Relaxed structures: LaScO3/CaSnO3 on KTaO3(001)

Each layer is strained to the substrate's lattice, and an alloy is one ordered cell. In a superlattice, the layers' middles were held while the interfaces relaxed.

A superlattice of the two layers (Ca11La13O72Sc13Sn11), relaxed in r2SCAN:
120
Lattice="5.643 0 0 0 5.643 0 0 0 48.2694" pbc="T T T"
Sc 2.839 2.788 0.039
Sn 5.637 5.606 0.022
O 3.951 1.062 0.334
O 4.558 3.906 0.331
O 0.604 0.217 1.968
Ca 5.601 2.561 1.973
O 2.25 3.04 1.986
Ca 2.896 5.364 1.974
O 3.971 1.155 3.491
O 4.511 3.981 3.49
Sn 0.006 0.007 3.934
Sn 2.818 2.829 3.924
O 1.135 1.679 4.362
O 1.685 4.508 4.372
Ca 2.757 0.277 5.894
O 3.408 2.608 5.888
Ca 0.065 3.097 5.891
O 5.052 5.428 5.895
O 1.134 1.679 7.433
O 1.688 4.5 7.433
Sn 0 0 7.854
Sn 2.821 2.821 7.854
O 3.955 1.143 8.274
O 4.509 3.964 8.274
O 0.583 0.216 9.817
Ca 5.58 2.55 9.817
O 2.238 3.037 9.817
Ca 2.884 5.372 9.817
O 3.955 1.143 11.36
O 4.509 3.964 11.36
Sn 0 0 11.78
Sn 2.821 2.821 11.78
O 1.134 1.679 12.201
O 1.688 4.5 12.201
Ca 2.759 0.271 13.744
O 3.405 2.606 13.744
Ca 0.063 3.093 13.744
O 5.06 5.427 13.744
O 1.134 1.678 15.286
O 1.693 4.503 15.297
Sn 0.001 0 15.706
Sn 2.821 2.818 15.706
O 3.96 1.144 16.131
O 4.511 3.962 16.118
O 0.587 0.223 17.673
Ca 5.578 2.552 17.659
O 2.229 3.023 17.67
Ca 2.886 5.36 17.653
O 3.945 1.127 19.218
O 4.478 3.984 19.152
Sn 2.832 2.815 19.63
Sn 5.631 5.628 19.627
O 1.673 4.482 20.041
O 1.149 1.658 20.102
O 3.389 2.688 21.594
O 5.138 5.428 21.599
La 2.768 0.233 21.735
Ca 0.071 3.064 21.746
O 1.159 1.677 23.244
O 1.7 4.522 23.312
Sc 0.016 0.005 23.665
Sc 2.815 2.831 23.661
O 3.956 1.131 24.035
O 4.491 3.979 24.089
O 0.524 0.161 25.708
La 5.594 2.615 25.691
O 2.302 2.963 25.709
La 2.881 5.425 25.707
O 3.979 1.15 27.335
O 4.498 3.97 27.333
Sc 0.001 0.004 27.756
Sc 2.83 2.821 27.757
O 1.163 1.67 28.187
O 1.672 4.494 28.174
La 2.763 0.218 29.803
O 3.359 2.672 29.809
La 0.062 3.04 29.801
O 5.111 5.492 29.807
O 1.155 1.67 31.43
O 1.666 4.492 31.43
Sc 0 0 31.856
Sc 2.821 2.821 31.856
O 3.977 1.151 32.282
O 4.488 3.973 32.282
O 0.535 0.152 33.908
La 5.583 2.605 33.908
O 2.287 2.973 33.908
La 2.881 5.426 33.908
O 3.977 1.151 35.533
O 4.488 3.973 35.533
Sc 0 0 35.959
Sc 2.821 2.821 35.959
O 1.155 1.67 36.385
O 1.666 4.492 36.385
La 2.762 0.217 38.011
O 3.356 2.67 38.011
La 0.06 3.038 38.011
O 5.108 5.491 38.011
O 1.153 1.669 39.641
O 1.668 4.491 39.639
Sc 2.822 2.818 40.061
Sc 5.641 5.64 40.058
O 3.975 1.147 40.49
O 4.489 3.969 40.491
O 0.529 0.142 42.112
La 5.586 2.599 42.113
O 2.289 2.966 42.11
La 2.879 5.419 42.113
O 3.974 1.135 43.749
O 4.492 3.959 43.756
Sc 0.007 5.63 44.149
Sc 2.816 2.812 44.165
O 1.15 1.658 44.57
O 1.666 4.484 44.567
La 2.758 0.209 46.202
O 3.329 2.66 46.211
La 0.038 3.006 46.207
O 5.133 5.499 46.228
O 1.162 1.59 47.795
O 1.622 4.441 47.787
